Relaxed structures from a DFT study of As substituting for Si at the Σ3 (111)[1-10] symmetric tilt grain boundary in fluorite NiSi2

They can include metastable forms and reference structures, such as a clean host or a free molecule. Learned potentials proposed many of the starting structures, and made any amorphous part.

A slab (70 Ni and 140 Si atoms), relaxed in r2SCAN with the first 14 atoms held:
210
Lattice="9.5214 -3.2983 0 7.6171 6.5966 0 0 0 43.03" pbc="T T F"
Si 1.901 0.006 20.323
Si 5.709 0.006 20.323
Si 9.518 0.006 20.323
Si 13.326 0.006 20.323
Si 7.613 3.304 20.323
Si 11.422 3.304 20.323
Si 15.231 3.304 20.323
Si 1.901 0.006 22.709
Si 5.709 0.006 22.709
Si 9.518 0.006 22.709
Si 13.326 0.006 22.709
Si 7.613 3.304 22.709
Si 11.422 3.304 22.709
Si 15.231 3.304 22.709
Si 3.817 1.114 5.016
Si 2.023 0.076 6.35
Si 5.615 0.078 6.349
Si 9.53 0.004 6.441
Si 3.817 3.188 6.35
Si 7.618 3.32 6.443
Si 11.446 3.318 6.44
Si 15.245 3.313 6.437
Ni 7.613 1.114 7.144
Ni 11.442 1.106 7.144
Ni 9.536 4.426 7.143
Ni 9.555 -2.197 7.151
Ni 5.697 4.401 7.151
Ni 13.341 4.442 7.15
Ni 3.818 1.116 7.458
Si 7.642 -1.087 7.844
Si 9.531 2.216 7.838
Si 13.336 2.232 7.843
Si 7.616 5.504 7.843
Si 3.819 -1.096 7.912
Si 11.424 -1.074 7.913
Si 5.735 2.223 7.914
Si 9.534 -2.184 9.438
Si 7.622 1.113 9.432
Si 11.436 1.109 9.432
Si 5.721 4.407 9.438
Si 9.532 4.414 9.431
Si 13.336 4.413 9.437
Si 3.818 1.112 9.627
Ni 7.628 -1.085 10.24
Ni 9.531 2.212 10.225
Ni 13.338 2.214 10.24
Ni 7.625 5.509 10.24
Ni 3.813 -1.119 10.298
Ni 11.41 -1.065 10.299
Ni 5.753 2.225 10.299
Si 1.902 0.012 11.023
Si 5.728 0.005 11.023
Si 9.511 0.024 11.026
Si 13.343 0.024 11.023
Si 7.644 3.322 11.025
Si 11.435 3.29 11.025
Si 15.243 3.312 10.998
Si 3.81 -1.104 12.597
Si 7.625 -1.087 12.564
Si 11.417 -1.078 12.598
Si 5.732 2.216 12.598
Si 9.525 2.21 12.558
Si 13.332 2.213 12.565
Si 7.619 5.505 12.564
Ni 15.238 3.311 13.341
Ni 1.903 0.013 13.355
Ni 5.718 0.008 13.356
Ni 9.512 0.024 13.368
Ni 13.337 0.016 13.356
Ni 7.638 3.317 13.368
Ni 11.426 3.293 13.367
Si 9.519 -2.182 14.121
Si 3.812 1.112 14.119
Si 7.614 1.118 14.135
Si 11.427 1.104 14.134
Si 5.722 4.413 14.12
Si 9.533 4.413 14.134
Si 13.332 4.404 14.12
Si 1.902 0.009 15.701
Si 5.714 0.009 15.702
Si 9.517 0.014 15.708
Si 13.329 0.011 15.702
Si 7.622 3.309 15.708
Si 11.423 3.303 15.708
Si 15.234 3.308 15.693
Ni 9.517 -2.188 16.424
Ni 3.807 1.109 16.421
Ni 7.612 1.111 16.44
Ni 11.424 1.105 16.439
Ni 5.713 4.409 16.423
Ni 9.524 4.41 16.439
Ni 13.329 4.405 16.424
Si 3.811 -1.087 17.221
Si 7.614 -1.09 17.221
Si 11.424 -1.093 17.221
Si 5.707 2.211 17.221
Si 9.52 2.209 17.224
Si 13.33 2.208 17.22
Si 7.616 5.509 17.221
Si 9.519 -2.196 18.879
Si 3.806 1.103 18.878
Si 7.613 1.103 18.887
Si 11.423 1.102 18.886
Si 5.711 4.402 18.879
Si 9.52 4.402 18.886
Si 13.328 4.401 18.879
Ni 3.809 -1.095 19.447
Ni 7.615 -1.097 19.447
Ni 11.423 -1.097 19.447
Ni 5.708 2.204 19.447
Ni 9.519 2.203 19.45
Ni 13.328 2.203 19.447
Ni 7.614 5.501 19.447
Ni 3.807 -1.094 23.587
Ni 7.615 -1.096 23.586
Ni 11.423 -1.095 23.586
Ni 5.709 2.204 23.586
Ni 9.52 2.204 23.587
Ni 13.328 2.203 23.588
Ni 7.615 5.501 23.587
Si 7.614 1.103 24.147
Si 9.519 -2.195 24.152
Si 3.806 1.104 24.152
Si 11.424 1.103 24.152
Si 5.711 4.403 24.153
Si 9.52 4.402 24.152
Si 13.327 4.401 24.153
Si 3.807 -1.086 25.814
Si 7.616 -1.09 25.813
Si 11.423 -1.088 25.814
Si 5.709 2.211 25.813
Si 9.522 2.212 25.814
Si 13.328 2.211 25.815
Si 7.616 5.508 25.814
Ni 9.52 -2.19 26.605
Ni 3.805 1.112 26.607
Ni 7.616 1.111 26.596
Ni 11.425 1.11 26.606
Ni 5.711 4.41 26.607
Ni 9.521 4.41 26.607
Ni 13.327 4.408 26.607
Si 1.904 0.011 27.333
Si 5.712 0.013 27.326
Si 9.519 0.01 27.326
Si 13.33 0.012 27.333
Si 7.617 3.308 27.326
Si 11.425 3.308 27.332
Si 15.233 3.31 27.333
Si 9.521 -2.189 28.909
Si 3.808 1.115 28.91
Si 7.618 1.112 28.901
Si 11.427 1.109 28.911
Si 5.716 4.412 28.911
Si 9.525 4.411 28.91
Si 13.328 4.412 28.911
Ni 1.906 0.012 29.681
Ni 5.715 0.018 29.667
Ni 9.518 0.009 29.666
Ni 13.335 0.015 29.68
Ni 7.623 3.308 29.668
Ni 11.427 3.306 29.679
Ni 15.232 3.313 29.68
Si 3.815 -1.089 30.451
Si 7.615 -1.085 30.456
Si 11.426 -1.083 30.451
Si 5.718 2.213 30.456
Si 9.523 2.205 30.455
Si 13.332 2.211 30.47
Si 7.616 5.506 30.453
Si 1.907 0.009 32.021
Si 5.709 0.014 32.006
Si 9.524 0.001 32.005
Si 13.336 0.012 32.022
Si 7.627 3.311 32.006
Si 11.428 3.304 32.021
Si 15.233 3.31 32.021
Ni 3.819 -1.093 32.755
Ni 7.611 -1.086 32.77
Ni 11.427 -1.082 32.756
Ni 5.724 2.214 32.77
Ni 9.525 2.197 32.767
Ni 13.333 2.209 32.792
Ni 7.614 5.501 32.758
Si 9.535 -2.199 33.562
Si 3.798 1.101 33.561
Si 7.619 1.108 33.574
Si 11.427 1.091 33.587
Si 5.731 4.413 33.589
Si 9.525 4.419 33.56
Si 13.318 4.415 33.589
Si 7.613 -1.082 35.141
Si 5.728 2.213 35.141
Si 9.524 2.197 35.139
Si 3.79 -1.08 35.191
Si 11.434 -1.115 35.192
Si 13.335 2.209 35.162
Si 7.643 5.523 35.194
Ni 9.486 -2.163 35.789
Ni 3.856 1.129 35.788
Ni 9.523 4.359 35.786
Ni 7.62 1.109 35.854
Ni 11.425 1.137 35.85
Ni 5.693 4.388 35.852
Ni 13.364 4.396 35.852
Si 9.538 -0.015 36.55
Si 7.635 3.331 36.548
Si 5.69 0.008 36.551
Si 3.795 3.281 36.557
Si 11.417 3.334 36.555
Si 15.27 3.304 36.559
